Relaxed surfaces of Zr2AlGe (P21/m)

Miller indices refer to the conventional cell with roughly a = 5.5 Å, b = 3.9 Å, c = 7.8 Å, beta = 110.3°. A slab's termination, or an adsorbate's site, needn't be the most stable one. Unless it was free, the lattice is the bulk crystal's, which may come from another functional.

A (10-1) slab (6 Al, 6 Ge and 12 Zr atoms), relaxed in r2SCAN:
24
Lattice="3.8519 0 0 0 7.8187 0 0 0 28.2021" pbc="T T F"
Zr 2.889 2.906 7.775
Zr 2.889 6.9 7.752
Al 0.963 4.91 7.974
Ge 0.963 0.984 8.103
Ge 2.889 4.917 9.818
Al 2.889 0.985 9.917
Zr 0.963 3.003 10.394
Zr 0.963 6.809 10.428
Zr 2.889 4.931 12.628
Zr 2.889 0.949 12.708
Al 0.963 2.965 13.232
Ge 0.963 6.823 13.283
Ge 2.889 2.972 14.92
Al 2.889 6.829 14.97
Zr 0.963 1.027 15.494
Zr 0.963 4.864 15.575
Zr 2.889 2.986 17.774
Zr 2.889 6.792 17.809
Al 0.963 0.991 18.285
Ge 0.963 4.878 18.384
Ge 2.889 0.992 20.099
Al 2.889 4.885 20.228
Zr 0.963 6.889 20.427
Zr 0.963 2.895 20.45

A (012) slab (8 Al, 8 Ge and 16 Zr atoms), relaxed in r2SCAN:
32
Lattice="5.4715 0 0 -2.6885 10.6177 0 0 0 23.8543" pbc="T T F"
Al 2.641 9.207 7.341
Ge 1.287 3.927 7.461
Zr 0.06 1.37 7.804
Zr 1.319 6.617 7.83
Al 2.819 2.013 8.169
Ge -1.347 7.301 8.191
Zr 4.144 4.503 8.336
Zr -0.014 9.78 8.318
Ge 1.347 1.066 10.196
Al 2.689 6.357 10.197
Zr 1.346 3.849 10.28
Zr 2.779 9.185 10.292
Zr 4.15 1.758 10.843
Zr 0.014 7.035 10.813
Ge 4.218 4.538 11.077
Al 0.162 9.857 11.087
Al 2.621 3.556 12.767
Ge -1.435 8.875 12.778
Zr 1.322 1.037 13.011
Zr 2.769 6.378 13.042
Zr 0.004 4.227 13.562
Zr 1.437 9.564 13.574
Ge 4.124 1.729 13.659
Al 0.094 7.056 13.657
Zr 2.797 3.633 15.536
Zr -1.361 8.91 15.518
Al 2.653 0.781 15.685
Ge -1.341 6.111 15.664
Zr -0.06 1.425 16.05
Zr 1.464 6.796 16.024
Ge 1.496 9.485 16.394
Al 0.142 4.206 16.513

A (111) slab (8 Al, 8 Ge and 16 Zr atoms), relaxed in r2SCAN:
32
Lattice="6.6914 0 0 0.019 8.6863 0 0 0 23.8788" pbc="T T F"
Ge 1.785 3.84 7.431
Al 5.141 8.207 7.388
Zr 0.57 1.28 7.834
Zr 3.835 5.586 7.844
Al 6.047 3.882 8.151
Ge 2.728 8.23 8.233
Zr 3.81 2.123 8.335
Zr 0.524 6.472 8.354
Ge 6.162 2.158 10.18
Al 2.853 6.502 10.234
Zr 1.669 3.888 10.265
Zr 5.058 8.263 10.32
Zr 1.641 0.456 10.817
Zr 5.044 4.807 10.851
Al 3.807 2.249 11.102
Ge 0.485 6.608 11.102
Ge 4.008 0.375 12.776
Al 0.686 4.734 12.777
Zr 6.141 2.176 13.028
Zr 2.852 6.527 13.061
Al 1.64 0.482 13.645
Zr 2.824 3.095 13.614
Zr 6.146 7.406 13.559
Ge 5.023 4.825 13.699
Zr 3.969 0.511 15.525
Zr 0.683 4.86 15.543
Ge 1.784 7.439 15.646
Al 5.138 3.101 15.728
Zr 0.658 1.397 16.035
Zr 3.923 5.703 16.045
Ge 2.708 3.143 16.448
Al 6.062 7.462 16.49

A (010) slab (6 Al, 6 Ge and 12 Zr atoms), relaxed in r2SCAN:
24
Lattice="5.4715 0 0 -2.6885 7.3066 0 0 0 24.6298" pbc="T T F"
Al 2.798 2.02 7.321
Ge -1.182 5.735 7.417
Zr 1.518 6.736 7.626
Zr 0.021 3.137 7.651
Zr 1.373 0.496 9.379
Ge 4.187 1.509 9.412
Zr 2.804 4.183 9.36
Al 0.166 5.187 9.464
Zr 0.007 3.083 11.348
Zr 1.474 6.809 11.345
Al 2.642 2.115 11.355
Ge -1.392 5.783 11.354
Zr 1.309 0.497 13.285
Ge 4.175 1.524 13.276
Zr 2.776 4.224 13.281
Al 0.141 5.192 13.274
Al 2.617 2.119 15.166
Ge -1.404 5.797 15.218
Zr -0.021 3.123 15.27
Zr 1.41 6.811 15.251
Zr 1.265 0.571 17.004
Zr 2.762 4.17 16.979
Ge 3.965 1.572 17.213
Al -0.015 5.286 17.308
